Relaxed surfaces of CTh3N2 (P-3m1)

Miller indices refer to the conventional cell with roughly a = 3.7 Å, c = 9.1 Å. A slab's termination, or an adsorbate's site, needn't be the most stable one. Unless it was free, the lattice is the bulk crystal's, which may come from another functional.

A (01-12) slab (3 C, 6 N and 9 Th atoms), relaxed in r2SCAN:
18
Lattice="3.7177 0 0 0 11.1028 0 0 0 20.9963" pbc="T T F"
Th 1.859 1.83 7.94
N 0 7.268 7.944
C 0 0.012 7.965
N 0 3.821 7.964
Th 1.859 5.582 7.969
Th 1.859 9.24 8.048
N 1.859 5.595 10.408
Th 0 -0.001 10.517
C 1.859 1.867 10.498
Th 0 3.735 10.479
Th 0 7.419 10.498
N 1.859 9.242 10.588
Th 1.859 5.597 12.948
C 0 3.722 13.032
Th 1.859 9.255 13.028
N 0 11.016 13.032
Th 1.859 1.905 13.056
N 0 7.569 13.052

A (01-12) slab with H added as an adsorbate (6 C, 1 H, 12 N and 18 Th atoms), relaxed in r2SCAN with the first 24 atoms held:
37
Lattice="7.4354 0 0 0 11.1028 0 0 0 20.9963" pbc="T T F"
C 0 0.012 6.715
C 3.718 0.012 6.715
Th 1.859 1.83 6.69
Th 5.577 1.83 6.69
N 0 3.821 6.714
N 3.718 3.821 6.714
Th 1.859 5.582 6.719
Th 5.577 5.582 6.719
N 0 7.268 6.694
N 3.718 7.268 6.694
Th 1.859 9.24 6.798
Th 5.577 9.24 6.798
C 1.859 1.867 9.248
C 5.577 1.867 9.248
Th 0 3.735 9.229
Th 3.718 3.735 9.229
N 1.859 5.595 9.158
N 5.577 5.595 9.158
Th 0 7.419 9.248
Th 3.718 7.419 9.248
Th 0 -0.001 9.267
Th 3.718 -0.001 9.267
N 1.859 9.242 9.338
N 5.577 9.242 9.338
Th 1.91 5.647 11.674
Th 5.53 5.643 11.674
N 3.729 0.026 11.807
Th 5.531 1.842 11.775
Th 1.915 1.851 11.773
C 0.003 3.747 11.827
C 3.719 3.735 11.778
N 3.708 7.509 11.817
N -0.001 7.595 11.79
Th 1.839 9.266 11.758
Th 5.582 9.264 11.759
N 7.418 10.995 11.796
H 0.007 3.487 12.932

A (01-12) slab with N added as an adsorbate (6 C, 13 N and 18 Th atoms), relaxed in r2SCAN with the first 24 atoms held:
37
Lattice="7.4354 0 0 0 11.1028 0 0 0 20.9963" pbc="T T F"
C 0 0.012 6.715
C 3.718 0.012 6.715
Th 1.859 1.83 6.69
Th 5.577 1.83 6.69
N 0 3.821 6.714
N 3.718 3.821 6.714
Th 1.859 5.582 6.719
Th 5.577 5.582 6.719
N 0 7.268 6.694
N 3.718 7.268 6.694
Th 1.859 9.24 6.798
Th 5.577 9.24 6.798
C 1.859 1.867 9.248
C 5.577 1.867 9.248
Th 0 3.735 9.229
Th 3.718 3.735 9.229
N 1.859 5.595 9.158
N 5.577 5.595 9.158
Th 0 7.419 9.248
Th 3.718 7.419 9.248
Th 0 -0.001 9.267
Th 3.718 -0.001 9.267
N 1.859 9.242 9.338
N 5.577 9.242 9.338
C 0 3.755 11.55
Th 1.831 9.259 11.726
Th 5.606 9.257 11.723
N 3.711 0.151 11.783
Th 1.886 1.893 11.845
Th 5.544 1.895 11.841
C 3.719 3.733 11.759
Th 1.855 5.606 11.801
Th 5.582 5.607 11.802
N 3.72 7.358 11.782
N 7.434 7.546 11.816
N 0.012 11.015 11.804
N 0.004 3.963 12.856
